Relaxed surfaces of Ca2MgPt7P3 (I-4m2)

Miller indices refer to the conventional cell with roughly a = 4.1 Å, c = 26.9 Å. A slab's termination, or an adsorbate's site, needn't be the most stable one. Unless it was free, the lattice is the bulk crystal's, which may come from another functional.

A (116) slab (6 Ca, 3 Mg, 9 P and 21 Pt atoms), relaxed in RPBE:
39
Lattice="5.7926 0 0 0 16.1293 0 0 0 21.1976" pbc="T T F"
Pt 0.279 3.856 7.502
P 5.739 14.15 7.704
P 1.334 1.848 7.934
Ca 3.015 4.753 7.939
Mg 5.785 9.973 8.243
Ca 2.852 15.243 8.202
Pt 1.529 7.625 8.302
Pt 4.255 7.632 8.313
Pt 4.305 12.442 8.301
Pt 2.873 9.993 8.351
Pt 1.412 12.482 8.36
P 0.008 5.865 8.532
Pt 5.731 0.115 8.669
Pt 2.871 1.992 9.724
P 2.905 12.673 10.219
Ca 5.77 2.948 10.394
Pt 1.435 5.833 10.52
Pt 4.395 5.792 10.528
P 4.331 0.263 10.599
Mg 2.9 8.328 10.599
Pt 5.786 8.328 10.599
Pt 1.435 10.823 10.677
Pt 4.395 10.864 10.67
Ca 5.77 13.708 10.804
P 2.905 3.983 10.978
Pt 2.871 14.664 11.474
Pt 5.731 0.411 12.529
P 0.008 10.791 12.665
Pt 1.412 4.174 12.837
Pt 2.873 6.663 12.846
Pt 4.305 4.214 12.897
Pt 1.529 9.03 12.896
Pt 4.255 9.024 12.885
Ca 2.852 1.413 12.996
Mg 5.785 6.683 12.954
Ca 3.015 11.903 13.259
P 1.334 14.808 13.263
P 5.739 2.506 13.494
Pt 0.279 12.8 13.696

A (116) slab with H added as an adsorbate (6 Ca, 1 H, 3 Mg, 9 P and 21 Pt atoms), relaxed in RPBE with the first 22 atoms held:
40
Lattice="5.7926 0 0 0 16.1293 0 0 0 21.1976" pbc="T T F"
Pt 0.279 3.856 6.252
P 5.739 14.15 6.454
P 1.334 1.848 6.684
Ca 3.015 4.753 6.689
Mg 5.785 9.973 6.993
Ca 2.852 15.243 6.952
Pt 1.529 7.625 7.052
Pt 4.255 7.632 7.063
Pt 2.873 9.993 7.101
Pt 4.305 12.442 7.051
Pt 1.412 12.482 7.11
P 0.008 5.865 7.282
Pt 5.731 0.115 7.419
Pt 2.871 1.992 8.474
P 2.905 12.673 8.969
Ca 5.77 2.948 9.144
P 4.331 0.263 9.349
Mg 2.9 8.328 9.349
Pt 5.786 8.328 9.349
Pt 1.435 10.823 9.427
Pt 4.395 10.864 9.42
Ca 5.77 13.708 9.554
Pt 1.448 5.839 9.275
Pt 4.395 5.795 9.284
P 2.904 3.975 9.724
Pt 2.876 14.667 10.217
Pt 5.727 0.413 11.278
P 0.012 10.826 11.401
Pt 1.412 4.162 11.578
Pt 4.313 4.237 11.638
Pt 4.29 9.055 11.636
Ca 2.852 1.415 11.742
Mg 0.008 6.686 11.666
Pt 2.934 6.666 11.651
Pt 1.528 9.075 11.695
Ca 3.024 11.937 12.004
P 1.348 14.824 12.016
P 5.722 2.511 12.236
Pt 0.289 12.823 12.446
H 2.047 7.757 12.743

A (116) slab with H added as an adsorbate (6 Ca, 1 H, 3 Mg, 9 P and 21 Pt atoms), relaxed in RPBE with the first 22 atoms held:
40
Lattice="5.7926 0 0 0 16.1293 0 0 0 21.1976" pbc="T T F"
Pt 0.279 3.856 6.252
P 5.739 14.15 6.454
P 1.334 1.848 6.684
Ca 3.015 4.753 6.689
Mg 5.785 9.973 6.993
Ca 2.852 15.243 6.952
Pt 1.529 7.625 7.052
Pt 4.255 7.632 7.063
Pt 2.873 9.993 7.101
Pt 4.305 12.442 7.051
Pt 1.412 12.482 7.11
P 0.008 5.865 7.282
Pt 5.731 0.115 7.419
Pt 2.871 1.992 8.474
P 2.905 12.673 8.969
Ca 5.77 2.948 9.144
P 4.331 0.263 9.349
Mg 2.9 8.328 9.349
Pt 5.786 8.328 9.349
Pt 1.435 10.823 9.427
Pt 4.395 10.864 9.42
Ca 5.77 13.708 9.554
Pt 1.439 5.839 9.279
Pt 4.396 5.796 9.283
P 2.908 3.978 9.716
Pt 2.876 14.668 10.219
Pt 5.738 0.412 11.273
P 0.006 10.824 11.402
Pt 1.417 4.181 11.579
Pt 4.312 4.218 11.636
Pt 2.881 6.651 11.648
Ca 2.859 1.418 11.742
Mg 5.788 6.686 11.692
Pt 1.503 9.059 11.674
Pt 4.277 9.054 11.667
Ca 3.016 11.944 11.998
P 1.347 14.817 12.016
P 5.744 2.511 12.237
Pt 0.281 12.82 12.453
H 2.891 8.184 12.65

A (116) slab with H added as an adsorbate (6 Ca, 1 H, 3 Mg, 9 P and 21 Pt atoms), relaxed in RPBE with the first 22 atoms held:
40
Lattice="5.7926 0 0 0 16.1293 0 0 0 21.1976" pbc="T T F"
Pt 0.279 3.856 6.252
P 5.739 14.15 6.454
P 1.334 1.848 6.684
Ca 3.015 4.753 6.689
Mg 5.785 9.973 6.993
Ca 2.852 15.243 6.952
Pt 1.529 7.625 7.052
Pt 4.255 7.632 7.063
Pt 2.873 9.993 7.101
Pt 4.305 12.442 7.051
Pt 1.412 12.482 7.11
P 0.008 5.865 7.282
Pt 5.731 0.115 7.419
Pt 2.871 1.992 8.474
P 2.905 12.673 8.969
Ca 5.77 2.948 9.144
P 4.331 0.263 9.349
Mg 2.9 8.328 9.349
Pt 5.786 8.328 9.349
Pt 1.435 10.823 9.427
Pt 4.395 10.864 9.42
Ca 5.77 13.708 9.554
Pt 1.436 5.836 9.27
Pt 4.396 5.789 9.278
P 2.908 3.975 9.717
Pt 2.877 14.664 10.221
Pt 5.743 0.407 11.27
P 0.005 10.826 11.396
Pt 1.418 4.163 11.581
Pt 4.308 4.203 11.644
Pt 2.873 6.634 11.568
Ca 2.862 1.406 11.744
Mg 5.784 6.658 11.7
Pt 1.49 9.01 11.668
Pt 4.288 9.004 11.664
Ca 3.005 11.91 11.995
P 1.351 14.813 12.014
P 5.743 2.499 12.239
Pt 0.274 12.822 12.448
H 2.899 9.16 12.768

A (116) slab (8 Ca, 4 Mg, 12 P and 28 Pt atoms), relaxed in RPBE:
52
Lattice="5.7926 0 0 0 16.1293 0 0 0 23.6378" pbc="T T F"
Pt 0.255 3.927 7.49
P 5.742 14.141 7.644
P 1.333 1.92 7.867
Ca 3.002 4.785 7.978
Ca 2.863 15.25 8.079
Mg 5.79 9.965 8.273
Pt 4.326 12.436 8.278
Pt 1.418 12.484 8.315
Pt 1.529 7.632 8.414
Pt 4.253 7.645 8.415
Pt 2.88 9.988 8.416
Pt 5.752 0.142 8.516
P 0 5.882 8.622
Pt 2.873 2.043 9.655
P 2.897 12.713 10.154
P 4.344 0.292 10.42
Ca 5.778 2.974 10.372
Pt 1.439 5.826 10.608
Pt 4.363 5.822 10.609
Mg 2.899 8.372 10.713
Pt 5.791 8.386 10.712
Pt 1.435 10.865 10.683
Pt 4.366 10.897 10.689
Ca 5.784 13.736 10.749
P 2.901 3.951 11.026
Pt 2.883 14.732 11.31
Pt 5.779 0.363 12.328
P 0.004 11.145 12.611
Ca 2.888 1.359 12.888
Pt 1.47 4.198 12.949
Mg 0.003 6.724 12.925
Pt 2.894 6.71 12.926
Pt 4.332 4.23 12.955
Pt 1.466 9.274 13.029
Pt 4.335 9.27 13.029
P 1.447 14.803 13.218
Ca 2.882 12.122 13.266
P 0.001 2.383 13.484
Pt 5.77 13.053 13.983
P 2.896 9.213 15.015
Pt 2.856 14.954 15.122
Pt 5.777 5.107 15.222
Pt 1.357 7.451 15.222
Pt 4.425 7.463 15.224
Pt 4.314 2.612 15.323
Pt 1.43 2.66 15.36
Mg 2.894 5.13 15.365
Ca 5.759 15.975 15.559
Ca 0.106 10.311 15.66
P 4.229 13.176 15.771
P 2.846 0.955 15.994
Pt 3.151 11.168 16.148

A (116) slab with O added as an adsorbate (16 Ca, 8 Mg, 1 O, 24 P and 56 Pt atoms), relaxed in RPBE with the first 52 atoms held:
105
Lattice="11.5853 0 0 0 16.1293 0 0 0 23.6378" pbc="T T F"
Pt 0.255 3.927 6.24
Pt 6.048 3.927 6.24
P 5.742 14.141 6.394
P 11.535 14.141 6.394
P 1.333 1.92 6.617
P 7.126 1.92 6.617
Ca 3.002 4.785 6.728
Ca 8.795 4.785 6.728
Ca 2.863 15.25 6.829
Ca 8.656 15.25 6.829
Mg 5.79 9.965 7.023
Mg 11.583 9.965 7.023
Pt 4.326 12.436 7.028
Pt 10.119 12.436 7.028
Pt 1.418 12.484 7.065
Pt 7.21 12.484 7.065
Pt 1.529 7.632 7.164
Pt 4.253 7.645 7.165
Pt 7.321 7.632 7.164
Pt 10.046 7.645 7.165
Pt 2.88 9.988 7.166
Pt 8.673 9.988 7.166
Pt 5.752 0.142 7.266
Pt 11.545 0.142 7.266
P 0 5.882 7.372
P 5.793 5.882 7.372
Pt 2.873 2.043 8.405
Pt 8.666 2.043 8.405
P 2.897 12.713 8.904
P 8.689 12.713 8.904
Ca 5.778 2.974 9.122
Ca 11.571 2.974 9.122
P 4.344 0.292 9.17
P 10.136 0.292 9.17
Pt 1.439 5.826 9.358
Pt 4.363 5.822 9.359
Pt 7.231 5.826 9.358
Pt 10.155 5.822 9.359
Pt 1.435 10.865 9.433
Pt 4.366 10.897 9.439
Pt 7.228 10.865 9.433
Pt 10.159 10.897 9.439
Mg 2.899 8.372 9.463
Pt 5.791 8.386 9.462
Mg 8.692 8.372 9.463
Pt 11.583 8.386 9.462
Ca 5.784 13.736 9.499
Ca 11.577 13.736 9.499
P 2.901 3.951 9.776
P 8.693 3.951 9.776
Pt 2.883 14.732 10.06
Pt 8.676 14.732 10.06
Pt 5.797 0.398 11.067
Pt 11.557 0.372 11.079
P 0.004 11.14 11.361
P 5.796 11.144 11.371
Ca 2.906 1.36 11.637
Ca 8.693 1.373 11.649
Pt 1.487 4.2 11.703
Pt 4.346 4.226 11.704
Pt 7.274 4.206 11.706
Pt 10.138 4.235 11.704
Mg 0.011 6.726 11.675
Pt 2.901 6.711 11.68
Mg 5.799 6.728 11.677
Pt 8.69 6.715 11.677
Pt 1.471 9.276 11.787
Pt 4.332 9.27 11.78
Pt 7.261 9.276 11.782
Pt 10.127 9.272 11.779
P 1.414 14.79 11.924
Ca 2.888 12.118 11.989
Ca 8.662 12.135 12.015
P 7.227 14.843 11.991
P 0.02 2.39 12.235
P 5.822 2.384 12.256
Pt 11.574 13.04 12.743
Pt 5.705 13.101 12.664
P 8.697 9.21 13.769
P 2.906 9.254 13.793
Pt 2.831 15.008 13.799
Pt 8.687 14.968 13.845
Pt 0.012 5.108 13.974
Pt 5.785 5.119 13.97
Pt 1.383 7.459 13.974
Pt 4.424 7.478 13.978
Pt 7.155 7.454 13.978
Pt 10.236 7.459 13.971
Pt 1.476 2.643 14.115
Pt 4.353 2.606 14.085
Pt 10.148 2.622 14.083
Pt 7.254 2.666 14.128
Mg 2.916 5.12 14.115
Mg 8.702 5.129 14.111
Ca 11.571 15.972 14.331
Ca 0.103 10.308 14.417
Ca 5.888 10.297 14.407
P 10.017 13.169 14.518
P 4.297 13.331 14.624
P 8.683 0.963 14.743
Ca 5.837 15.873 14.656
P 2.902 0.952 14.776
Pt 3.161 11.324 14.795
Pt 8.936 11.166 14.896
O 5.239 13.932 15.742

A (116) slab (16 Ca, 8 Mg, 24 P and 56 Pt atoms), relaxed in RPBE with the first 52 atoms held:
104
Lattice="11.5853 0 0 0 16.1293 0 0 0 23.6378" pbc="T T F"
Pt 0.255 3.927 6.24
Pt 6.048 3.927 6.24
P 5.742 14.141 6.394
P 11.535 14.141 6.394
P 1.333 1.92 6.617
P 7.126 1.92 6.617
Ca 3.002 4.785 6.728
Ca 8.795 4.785 6.728
Ca 2.863 15.25 6.829
Ca 8.656 15.25 6.829
Mg 5.79 9.965 7.023
Mg 11.583 9.965 7.023
Pt 4.326 12.436 7.028
Pt 10.119 12.436 7.028
Pt 1.418 12.484 7.065
Pt 7.21 12.484 7.065
Pt 1.529 7.632 7.164
Pt 4.253 7.645 7.165
Pt 7.321 7.632 7.164
Pt 10.046 7.645 7.165
Pt 2.88 9.988 7.166
Pt 8.673 9.988 7.166
Pt 5.752 0.142 7.266
Pt 11.545 0.142 7.266
P 0 5.882 7.372
P 5.793 5.882 7.372
Pt 2.873 2.043 8.405
Pt 8.666 2.043 8.405
P 2.897 12.713 8.904
P 8.689 12.713 8.904
Ca 5.778 2.974 9.122
Ca 11.571 2.974 9.122
P 4.344 0.292 9.17
P 10.136 0.292 9.17
Pt 1.439 5.826 9.358
Pt 4.363 5.822 9.359
Pt 7.231 5.826 9.358
Pt 10.155 5.822 9.359
Pt 1.435 10.865 9.433
Pt 4.366 10.897 9.439
Pt 7.228 10.865 9.433
Pt 10.159 10.897 9.439
Mg 2.899 8.372 9.463
Pt 5.791 8.386 9.462
Mg 8.692 8.372 9.463
Pt 11.583 8.386 9.462
Ca 5.784 13.736 9.499
Ca 11.577 13.736 9.499
P 2.901 3.951 9.776
P 8.693 3.951 9.776
Pt 2.883 14.732 10.06
Pt 8.676 14.732 10.06
Pt 5.776 0.367 11.079
Pt 11.572 0.364 11.079
P 0.003 11.144 11.362
P 5.797 11.145 11.361
Ca 2.887 1.359 11.64
Ca 8.681 1.36 11.639
Pt 1.471 4.199 11.699
Pt 4.331 4.231 11.705
Pt 7.263 4.201 11.701
Pt 10.124 4.232 11.705
Mg 0.001 6.724 11.675
Pt 2.894 6.71 11.675
Mg 5.796 6.724 11.678
Pt 8.687 6.712 11.678
Pt 1.467 9.274 11.779
Pt 4.333 9.27 11.781
Pt 7.259 9.273 11.781
Pt 10.127 9.27 11.781
Ca 2.881 12.12 12.017
Ca 8.672 12.121 12.012
P 1.447 14.803 11.967
P 7.239 14.805 11.968
P 0.001 2.383 12.234
P 5.793 2.384 12.235
Pt 5.768 13.054 12.73
Pt 11.561 13.055 12.731
P 2.894 9.22 13.768
P 8.688 9.209 13.768
Pt 2.859 14.953 13.87
Pt 8.649 14.954 13.872
Pt 5.773 5.108 13.976
Pt 11.569 5.107 13.975
Pt 1.36 7.45 13.971
Pt 7.146 7.448 13.976
Pt 4.418 7.465 13.974
Pt 10.217 7.46 13.978
Pt 4.316 2.61 14.077
Pt 10.109 2.612 14.075
Pt 1.43 2.659 14.111
Pt 7.222 2.659 14.112
Mg 2.894 5.124 14.12
Mg 8.685 5.128 14.114
Ca 5.762 15.973 14.311
Ca 11.555 15.973 14.311
Ca 0.103 10.306 14.408
Ca 5.895 10.309 14.406
P 4.231 13.176 14.519
P 10.02 13.174 14.517
P 2.845 0.952 14.745
P 8.64 0.954 14.746
Pt 3.149 11.171 14.904
Pt 8.942 11.169 14.896

A (116) slab with OH added as an adsorbate (16 Ca, 1 H, 8 Mg, 1 O, 24 P and 56 Pt atoms), relaxed in RPBE with the first 52 atoms held:
106
Lattice="11.5853 0 0 0 16.1293 0 0 0 23.6378" pbc="T T F"
Pt 0.255 3.927 6.24
Pt 6.048 3.927 6.24
P 5.742 14.141 6.394
P 11.535 14.141 6.394
P 1.333 1.92 6.617
P 7.126 1.92 6.617
Ca 3.002 4.785 6.728
Ca 8.795 4.785 6.728
Ca 2.863 15.25 6.829
Ca 8.656 15.25 6.829
Mg 5.79 9.965 7.023
Mg 11.583 9.965 7.023
Pt 4.326 12.436 7.028
Pt 10.119 12.436 7.028
Pt 1.418 12.484 7.065
Pt 7.21 12.484 7.065
Pt 1.529 7.632 7.164
Pt 4.253 7.645 7.165
Pt 7.321 7.632 7.164
Pt 10.046 7.645 7.165
Pt 2.88 9.988 7.166
Pt 8.673 9.988 7.166
Pt 5.752 0.142 7.266
Pt 11.545 0.142 7.266
P 0 5.882 7.372
P 5.793 5.882 7.372
Pt 2.873 2.043 8.405
Pt 8.666 2.043 8.405
P 2.897 12.713 8.904
P 8.689 12.713 8.904
Ca 5.778 2.974 9.122
Ca 11.571 2.974 9.122
P 4.344 0.292 9.17
P 10.136 0.292 9.17
Pt 1.439 5.826 9.358
Pt 4.363 5.822 9.359
Pt 7.231 5.826 9.358
Pt 10.155 5.822 9.359
Pt 1.435 10.865 9.433
Pt 4.366 10.897 9.439
Pt 7.228 10.865 9.433
Pt 10.159 10.897 9.439
Mg 2.899 8.372 9.463
Pt 5.791 8.386 9.462
Mg 8.692 8.372 9.463
Pt 11.583 8.386 9.462
Ca 5.784 13.736 9.499
Ca 11.577 13.736 9.499
P 2.901 3.951 9.776
P 8.693 3.951 9.776
Pt 2.883 14.732 10.06
Pt 8.676 14.732 10.06
Pt 5.791 0.386 11.068
Pt 11.58 0.354 11.085
P 5.794 11.142 11.364
P 11.579 11.144 11.376
Ca 2.894 1.35 11.639
Ca 8.691 1.366 11.64
Pt 1.478 4.195 11.701
Pt 4.334 4.227 11.701
Pt 7.264 4.202 11.701
Pt 10.128 4.231 11.705
Mg 0.01 6.728 11.675
Pt 2.902 6.714 11.675
Mg 5.794 6.724 11.681
Pt 8.686 6.71 11.679
Pt 1.452 9.294 11.794
Pt 4.343 9.26 11.759
Pt 7.261 9.267 11.771
Pt 10.122 9.275 11.783
Ca 2.867 12.094 12.019
Ca 8.667 12.124 12.004
P 1.448 14.78 11.962
P 7.237 14.821 11.958
P 0.008 2.38 12.235
P 5.796 2.39 12.241
Pt 5.791 13.069 12.69
Pt 11.55 13.05 12.735
P 2.933 9.29 13.722
P 8.672 9.216 13.761
Pt 2.874 14.883 13.861
Pt 8.653 14.969 13.854
Pt 0.008 5.117 13.966
Pt 5.76 5.118 13.972
Pt 1.393 7.475 13.963
Pt 4.415 7.489 13.991
Pt 7.143 7.454 13.978
Pt 10.228 7.468 13.964
Pt 1.452 2.628 14.106
Pt 4.317 2.59 14.076
Pt 10.123 2.619 14.078
Pt 7.227 2.672 14.115
Mg 2.898 5.126 14.116
Mg 8.691 5.135 14.112
Ca 5.757 15.955 14.308
Ca 11.57 15.966 14.323
Ca 5.823 10.352 14.405
P 4.223 13.001 14.454
P 9.992 13.172 14.506
P 2.867 0.895 14.729
P 8.646 0.964 14.735
Ca 0.055 10.252 14.689
Pt 8.857 11.188 14.868
Pt 2.993 11.183 15.065
O 1.391 10.539 16.429
H 1.756 9.972 17.124

A (116) slab with OH added as an adsorbate (16 Ca, 1 H, 8 Mg, 1 O, 24 P and 56 Pt atoms), relaxed in RPBE with the first 52 atoms held:
106
Lattice="11.5853 0 0 0 16.1293 0 0 0 23.6378" pbc="T T F"
Pt 0.255 3.927 6.24
Pt 6.048 3.927 6.24
P 5.742 14.141 6.394
P 11.535 14.141 6.394
P 1.333 1.92 6.617
P 7.126 1.92 6.617
Ca 3.002 4.785 6.728
Ca 8.795 4.785 6.728
Ca 2.863 15.25 6.829
Ca 8.656 15.25 6.829
Mg 5.79 9.965 7.023
Mg 11.583 9.965 7.023
Pt 4.326 12.436 7.028
Pt 10.119 12.436 7.028
Pt 1.418 12.484 7.065
Pt 7.21 12.484 7.065
Pt 1.529 7.632 7.164
Pt 4.253 7.645 7.165
Pt 7.321 7.632 7.164
Pt 10.046 7.645 7.165
Pt 2.88 9.988 7.166
Pt 8.673 9.988 7.166
Pt 5.752 0.142 7.266
Pt 11.545 0.142 7.266
P 0 5.882 7.372
P 5.793 5.882 7.372
Pt 2.873 2.043 8.405
Pt 8.666 2.043 8.405
P 2.897 12.713 8.904
P 8.689 12.713 8.904
Ca 5.778 2.974 9.122
Ca 11.571 2.974 9.122
P 4.344 0.292 9.17
P 10.136 0.292 9.17
Pt 1.439 5.826 9.358
Pt 4.363 5.822 9.359
Pt 7.231 5.826 9.358
Pt 10.155 5.822 9.359
Pt 1.435 10.865 9.433
Pt 4.366 10.897 9.439
Pt 7.228 10.865 9.433
Pt 10.159 10.897 9.439
Mg 2.899 8.372 9.463
Pt 5.791 8.386 9.462
Mg 8.692 8.372 9.463
Pt 11.583 8.386 9.462
Ca 5.784 13.736 9.499
Ca 11.577 13.736 9.499
P 2.901 3.951 9.776
P 8.693 3.951 9.776
Pt 2.883 14.732 10.06
Pt 8.676 14.732 10.06
Pt 5.789 0.387 11.076
Pt 11.56 0.37 11.078
P 0.011 11.149 11.362
P 5.808 11.149 11.364
Ca 2.895 1.357 11.636
Ca 8.683 1.371 11.642
Pt 1.476 4.201 11.698
Pt 4.337 4.235 11.705
Pt 7.27 4.21 11.706
Pt 10.133 4.238 11.707
Mg 0.009 6.729 11.676
Pt 2.897 6.716 11.678
Mg 5.797 6.729 11.676
Pt 8.694 6.715 11.675
Pt 1.475 9.283 11.788
Pt 4.337 9.273 11.778
Pt 7.267 9.269 11.77
Pt 10.135 9.276 11.78
P 1.432 14.81 11.948
Ca 2.904 12.127 12.005
Ca 8.671 12.127 12.012
P 7.226 14.825 11.975
P 0.012 2.382 12.232
P 5.804 2.39 12.248
Pt 5.771 13.064 12.749
Pt 11.574 13.054 12.742
P 2.902 9.249 13.792
P 8.698 9.215 13.763
Pt 2.838 14.969 13.847
Pt 8.659 14.959 13.855
Pt 5.779 5.119 13.97
Pt 11.582 5.116 13.976
Pt 7.16 7.446 13.969
Pt 1.374 7.461 13.973
Pt 4.422 7.474 13.975
Pt 10.23 7.469 13.974
Pt 4.321 2.617 14.075
Pt 10.127 2.623 14.077
Pt 1.445 2.664 14.11
Pt 7.238 2.673 14.118
Mg 2.902 5.13 14.117
Mg 8.698 5.133 14.114
Ca 11.563 15.979 14.319
Ca 5.903 10.248 14.383
Ca 0.13 10.33 14.421
Ca 5.783 15.977 14.428
P 10.021 13.18 14.528
P 4.307 13.298 14.626
P 2.856 0.962 14.737
P 8.661 0.961 14.732
Pt 3.223 11.271 14.842
Pt 8.944 11.175 14.89
O 5.229 14.108 15.94
H 5.963 13.537 16.233

A (116) slab with OH added as an adsorbate (16 Ca, 1 H, 8 Mg, 1 O, 24 P and 56 Pt atoms), relaxed in RPBE with the first 52 atoms held:
106
Lattice="11.5853 0 0 0 16.1293 0 0 0 23.6378" pbc="T T F"
Pt 0.255 3.927 6.24
Pt 6.048 3.927 6.24
P 5.742 14.141 6.394
P 11.535 14.141 6.394
P 1.333 1.92 6.617
P 7.126 1.92 6.617
Ca 3.002 4.785 6.728
Ca 8.795 4.785 6.728
Ca 2.863 15.25 6.829
Ca 8.656 15.25 6.829
Mg 5.79 9.965 7.023
Mg 11.583 9.965 7.023
Pt 4.326 12.436 7.028
Pt 10.119 12.436 7.028
Pt 1.418 12.484 7.065
Pt 7.21 12.484 7.065
Pt 1.529 7.632 7.164
Pt 4.253 7.645 7.165
Pt 7.321 7.632 7.164
Pt 10.046 7.645 7.165
Pt 2.88 9.988 7.166
Pt 8.673 9.988 7.166
Pt 5.752 0.142 7.266
Pt 11.545 0.142 7.266
P 0 5.882 7.372
P 5.793 5.882 7.372
Pt 2.873 2.043 8.405
Pt 8.666 2.043 8.405
P 2.897 12.713 8.904
P 8.689 12.713 8.904
Ca 5.778 2.974 9.122
Ca 11.571 2.974 9.122
P 4.344 0.292 9.17
P 10.136 0.292 9.17
Pt 1.439 5.826 9.358
Pt 4.363 5.822 9.359
Pt 7.231 5.826 9.358
Pt 10.155 5.822 9.359
Pt 1.435 10.865 9.433
Pt 4.366 10.897 9.439
Pt 7.228 10.865 9.433
Pt 10.159 10.897 9.439
Mg 2.899 8.372 9.463
Pt 5.791 8.386 9.462
Mg 8.692 8.372 9.463
Pt 11.583 8.386 9.462
Ca 5.784 13.736 9.499
Ca 11.577 13.736 9.499
P 2.901 3.951 9.776
P 8.693 3.951 9.776
Pt 2.883 14.732 10.06
Pt 8.676 14.732 10.06
Pt 5.773 0.36 11.088
Pt 11.578 0.36 11.081
P 0.004 11.138 11.361
P 5.802 11.142 11.36
Ca 2.887 1.353 11.644
Ca 8.676 1.359 11.639
Pt 1.461 4.196 11.686
Pt 4.327 4.213 11.708
Pt 7.261 4.198 11.699
Pt 10.124 4.226 11.701
Mg 0.007 6.72 11.676
Pt 2.897 6.702 11.679
Mg 5.793 6.717 11.675
Pt 8.691 6.706 11.674
Pt 1.47 9.271 11.779
Pt 4.338 9.265 11.778
Pt 7.26 9.264 11.779
Pt 10.127 9.261 11.778
Ca 2.883 12.122 12.011
Ca 8.677 12.112 12.015
P 1.443 14.805 11.979
P 7.245 14.801 11.963
P 0 2.387 12.237
P 5.781 2.382 12.25
Pt 5.786 13.046 12.735
Pt 11.56 13.043 12.731
P 2.901 9.213 13.763
P 8.691 9.192 13.767
Pt 8.65 14.938 13.871
Pt 2.887 14.978 13.888
Pt 5.777 5.095 13.969
Pt 11.581 5.091 13.972
Pt 1.367 7.44 13.976
Pt 7.151 7.433 13.975
Pt 10.225 7.445 13.974
Pt 4.42 7.453 13.977
Pt 1.459 2.63 14.108
Pt 4.28 2.579 14.113
Pt 7.219 2.647 14.116
Pt 10.104 2.596 14.073
Mg 2.893 5.107 14.105
Mg 8.692 5.114 14.109
Ca 5.788 15.962 14.307
Ca 11.535 15.954 14.3
Ca 0.11 10.301 14.408
Ca 5.904 10.3 14.405
P 4.235 13.192 14.51
P 10.023 13.157 14.521
P 8.638 0.939 14.752
P 2.827 0.943 14.877
Pt 8.946 11.149 14.898
Pt 3.164 11.178 14.887
O 2.692 0.631 16.539
H 2.596 1.483 17.004

A (116) slab with CO added as an adsorbate (1 C, 16 Ca, 8 Mg, 1 O, 24 P and 56 Pt atoms), relaxed in RPBE with the first 52 atoms held:
106
Lattice="11.5853 0 0 0 16.1293 0 0 0 23.6378" pbc="T T F"
Pt 0.255 3.927 6.24
Pt 6.048 3.927 6.24
P 5.742 14.141 6.394
P 11.535 14.141 6.394
P 1.333 1.92 6.617
P 7.126 1.92 6.617
Ca 3.002 4.785 6.728
Ca 8.795 4.785 6.728
Ca 2.863 15.25 6.829
Ca 8.656 15.25 6.829
Mg 5.79 9.965 7.023
Mg 11.583 9.965 7.023
Pt 4.326 12.436 7.028
Pt 10.119 12.436 7.028
Pt 1.418 12.484 7.065
Pt 7.21 12.484 7.065
Pt 1.529 7.632 7.164
Pt 4.253 7.645 7.165
Pt 7.321 7.632 7.164
Pt 10.046 7.645 7.165
Pt 2.88 9.988 7.166
Pt 8.673 9.988 7.166
Pt 5.752 0.142 7.266
Pt 11.545 0.142 7.266
P 0 5.882 7.372
P 5.793 5.882 7.372
Pt 2.873 2.043 8.405
Pt 8.666 2.043 8.405
P 2.897 12.713 8.904
P 8.689 12.713 8.904
Ca 5.778 2.974 9.122
Ca 11.571 2.974 9.122
P 4.344 0.292 9.17
P 10.136 0.292 9.17
Pt 1.439 5.826 9.358
Pt 4.363 5.822 9.359
Pt 7.231 5.826 9.358
Pt 10.155 5.822 9.359
Pt 1.435 10.865 9.433
Pt 4.366 10.897 9.439
Pt 7.228 10.865 9.433
Pt 10.159 10.897 9.439
Mg 2.899 8.372 9.463
Pt 5.791 8.386 9.462
Mg 8.692 8.372 9.463
Pt 11.583 8.386 9.462
Ca 5.784 13.736 9.499
Ca 11.577 13.736 9.499
P 2.901 3.951 9.776
P 8.693 3.951 9.776
Pt 2.883 14.732 10.06
Pt 8.676 14.732 10.06
Pt 5.78 0.364 11.078
Pt 11.57 0.355 11.076
P 0.001 11.146 11.357
P 5.796 11.157 11.355
Ca 2.889 1.361 11.635
Ca 8.681 1.358 11.636
Pt 1.454 4.215 11.713
Pt 4.325 4.232 11.703
Pt 7.27 4.195 11.694
Pt 10.135 4.245 11.723
Mg 0.002 6.721 11.696
Pt 2.879 6.712 11.685
Mg 5.797 6.727 11.676
Pt 8.703 6.711 11.684
Pt 1.463 9.248 11.784
Pt 10.134 9.24 11.787
Pt 4.341 9.269 11.771
Pt 7.254 9.278 11.768
Ca 2.881 12.123 12.007
Ca 8.681 12.122 12.009
P 1.452 14.81 11.97
P 7.243 14.808 11.966
P 0.002 2.373 12.227
P 5.795 2.382 12.233
Pt 5.774 13.059 12.728
Pt 11.565 13.065 12.727
P 2.921 9.236 13.746
P 8.666 9.239 13.741
Pt 2.858 14.951 13.87
Pt 8.649 14.952 13.87
Pt 5.779 5.106 13.96
Pt 1.379 7.462 14.029
Pt 4.426 7.463 13.98
Pt 7.152 7.45 13.978
Pt 10.188 7.474 14.042
Pt 4.313 2.606 14.07
Pt 10.108 2.612 14.076
Pt 1.433 2.656 14.107
Pt 7.221 2.654 14.11
Mg 2.931 5.107 14.086
Mg 8.648 5.108 14.089
Pt 11.567 5.083 14.084
Ca 5.762 15.974 14.315
Ca 11.555 15.976 14.316
Ca 5.898 10.313 14.406
Ca 0.126 10.387 14.397
P 4.239 13.182 14.519
P 10.027 13.177 14.516
P 2.844 0.951 14.75
P 8.643 0.95 14.741
Pt 3.157 11.183 14.894
Pt 8.949 11.175 14.896
C 0.009 6.687 15.458
O -0.001 6.702 16.658
